Relaxed surfaces of HgMgO2 (R-3m)

Miller indices refer to the conventional cell with roughly a = 3.2 Å, c = 18.1 Å. A slab's termination, or an adsorbate's site, needn't be the most stable one. Unless it was free, the lattice is the bulk crystal's, which may come from another functional.

A (01-12) slab (6 Hg, 6 Mg and 12 O atoms), relaxed in r2SCAN+rVV10:
24
Lattice="3.1777 0 0 0 6.2818 0 0 0 28.6326" pbc="T T F"
O 0 2.882 7.303
Hg 0 4.808 7.66
Mg 1.589 1.759 7.887
O 0 0.435 8.192
O 1.589 2.021 9.897
Mg 0 0.776 10.384
Hg 1.589 3.93 10.382
O 1.589 5.82 10.915
O 0 1.184 12.455
Hg 0 3.076 13.005
Mg 1.589 6.224 13.006
O 0 4.969 13.557
O 1.589 0.361 15.076
Hg 1.589 2.254 15.628
Mg 0 5.387 15.627
O 1.589 4.146 16.178
O 0 5.792 17.717
Mg 1.589 4.554 18.249
Hg 0 1.4 18.251
O 0 3.309 18.735
O 1.589 4.895 20.44
Mg 0 3.571 20.745
Hg 1.589 0.522 20.972
O 1.589 2.448 21.33

A (01-12) slab (8 Hg, 8 Mg and 16 O atoms), relaxed in r2SCAN+rVV10 with the first 8 atoms held:
32
Lattice="3.1777 0 0 0 6.2818 0 0 0 33.8965" pbc="T T F"
O 1.589 0.376 15.056
Hg 1.589 2.263 15.632
Mg 0 5.404 15.632
O 1.589 4.151 16.209
O 0 5.854 17.688
Hg 0 1.459 18.264
Mg 1.589 4.6 18.264
O 0 3.347 18.841
O 0 2.879 7.297
Hg 0 4.805 7.655
Mg 1.589 1.757 7.882
O 0 0.432 8.187
O 1.589 2.017 9.891
Mg 0 0.772 10.378
Hg 1.589 3.925 10.379
O 1.589 5.815 10.912
O 0 1.184 12.445
Hg 0 3.073 13.004
Mg 1.589 6.225 13.001
O 0 4.965 13.564
O 1.589 5.039 20.333
Hg 1.589 0.65 20.893
Mg 0 3.78 20.895
O 1.589 2.539 21.452
O 0 4.189 22.985
Mg 1.589 2.95 23.519
Hg 0 6.08 23.517
O 0 1.705 24.005
O 1.589 3.29 25.71
Mg 0 1.966 26.015
Hg 1.589 5.199 26.241
O 1.589 0.843 26.599
